Relaxed surfaces of GeSe2 (Fdd2)

Miller indices refer to the conventional cell with roughly a = 12.3 Å, b = 24.0 Å, c = 7.9 Å. A slab's termination, or an adsorbate's site, needn't be the most stable one. Unless it was free, the lattice is the bulk crystal's, which may come from another functional.

A (001) slab (18 Ge and 36 Se atoms), relaxed in r2SCAN+rVV10 with the first 23 atoms held:
54
Lattice="12.3823 0 0 -6.1911 11.8356 0 0 0 25.1827" pbc="T T F"
Se 6.909 3.048 10.531
Se -0.717 8.787 10.531
Ge 4.624 2.645 10.954
Ge 1.567 9.19 10.954
Ge 3.096 5.918 11.07
Se 4.168 0.459 11.708
Se 2.023 11.376 11.708
Se 10.004 2.87 12.322
Se -3.813 8.966 12.322
Se 3.695 4.151 12.539
Se 2.497 7.684 12.539
Ge 7.72 3.273 12.744
Ge -1.529 8.563 12.744
Ge 6.191 0 12.861
Se 7.263 5.458 13.499
Se -1.072 6.377 13.499
Se 0.717 3.048 14.113
Se 5.474 8.787 14.113
Se 6.79 1.766 14.33
Se -0.599 10.069 14.33
Ge 10.815 2.645 14.535
Ge -4.624 9.19 14.535
Ge -3.096 5.918 14.651
Se 0.671 2.973 7.017
Se 5.521 8.863 7.017
Ge 10.825 2.723 7.73
Se 9.34 4.286 7.712
Se -3.149 7.55 7.712
Ge -4.634 9.112 7.73
Se 10.356 0.51 8.244
Se -4.165 11.326 8.244
Se 3.856 2.864 8.725
Se 2.335 8.972 8.725
Ge 1.585 3.249 9.175
Ge 4.606 8.587 9.175
Ge 0 0 9.372
Se 1.095 5.435 9.887
Se 5.096 6.4 9.887
Se 0.658 1.771 10.804
Se 5.533 10.064 10.804
Se 10.387 0.415 15.165
Se -4.196 11.42 15.165
Se 3.676 3.783 16.023
Se 2.515 8.053 16.023
Se 9.792 4.096 16.106
Se -3.6 7.739 16.106
Ge 0 0 16.364
Ge 1.373 3.37 16.372
Ge 4.818 8.466 16.372
Ge 3.096 5.918 16.896
Se 0.916 5.317 17.65
Se 5.275 6.518 17.65
Se 0.545 1.744 17.857
Se 5.646 10.092 17.857
